Relaxed point defects in Ti5Al2C3 (R-3m)

Each is one defect in a periodic cell, named by the atoms that it adds and removes. Nearby atoms may have rearranged, and its site needn't be the most stable one. Unless it was free, the lattice is the bulk crystal's, which may come from another functional.

Ge in place of one C atom (Al18C26GeTi45), relaxed in r2SCAN:
90
Lattice="-3.0635 3.5374 16.1781 -7.6588 -4.4218 16.1781 -1.5318 -0.8844 32.3563" pbc="T T T"
Ti -3.057 -1.765 6.938
Ti -1.531 0.876 6.938
C -1.532 -0.885 8.075
Ti -4.421 -2.552 9.345
Al -3.012 -1.739 11.561
Al -1.531 0.825 11.561
Ti -4.592 -2.651 13.802
Ti -3.061 0.001 13.823
C -6.127 -3.537 14.877
C -4.597 -0.886 14.885
C -1.531 -0.884 14.896
C -3.062 1.771 14.887
Ti -7.657 -4.421 16.174
Ti -3.064 -1.769 16.178
Ti -4.596 0.885 16.178
C -4.596 -2.654 17.46
C -3.062 0.001 17.471
Ti -6.128 -3.538 18.533
Ti -4.597 -0.886 18.534
Ti -3.066 1.769 18.541
Ti -1.535 -0.886 18.554
Al -7.649 -4.416 20.841
Al -6.076 -1.799 20.795
Al -3.115 -1.799 20.795
Al -4.595 0.876 20.842
Ti -7.484 -0.986 23.013
Ti -1.706 -0.985 23.012
Ti -6.121 -3.534 23.122
Ti -4.595 -0.892 23.122
Ti -3.071 1.773 23.116
C -7.649 -2.67 24.267
C -4.595 -2.653 24.282
C -6.108 0 24.268
C -3.083 0 24.266
Ti -7.665 -4.426 25.413
Ti -6.12 -1.773 25.419
Ti -3.07 -1.773 25.418
Ti -4.595 0.892 25.413
Ti -9.19 -1.971 25.522
Al -6.137 -3.543 27.693
Al -7.643 -0.896 27.706
Al -4.595 -0.876 27.692
Al -1.549 -0.895 27.706
Al -3.114 1.799 27.739
Ti -7.658 -4.421 30.001
Ti -9.189 -1.77 29.981
Ti -6.125 -1.769 29.993
Ti -3.063 -1.768 29.993
Ti -4.593 0.886 30.001
C -7.659 -2.651 31.065
C -4.595 -2.653 31.066
C -6.129 -0.001 31.063
C -3.061 0 31.065
Ti -9.189 -3.536 32.36
Ti -6.128 -3.538 32.36
Ti -7.66 -0.886 32.352
Ti -4.595 -0.885 32.356
C -9.19 -1.771 33.647
C -6.128 -1.771 33.647
C -3.064 -1.769 33.647
C -4.594 0.886 33.649
C -7.659 -4.422 33.657
Ti -7.66 -2.652 34.732
Ti -4.596 -2.654 34.719
Ti -6.129 -0.001 34.712
Ti -3.064 -0.002 34.719
Al -9.207 -3.526 37.006
Al -6.109 -3.527 37.007
Al -4.603 -0.88 37.02
Al -7.659 -0.825 36.974
Ti -7.659 -2.451 39.191
Ti -6.134 0.004 39.3
Ge -7.659 -4.422 40.445
C -9.2 -1.752 40.445
C -6.118 -1.752 40.446
C -4.605 0.867 40.445
Ti -7.659 -0.876 41.597
Ti -4.589 -0.888 41.591
Ti -9.365 -3.436 41.7
Al -7.661 -2.633 43.884
Al -6.12 -0.004 43.87
Ti -9.19 -3.535 46.159
Ti -7.658 -0.882 46.172
C -9.189 -1.77 47.244
Ti -10.721 -2.652 48.538
Ti -7.66 -2.654 48.531
C -9.192 -3.536 49.825
C -7.662 -0.884 49.825
Ti -9.191 -1.771 50.91
Al -10.72 -2.673 53.185
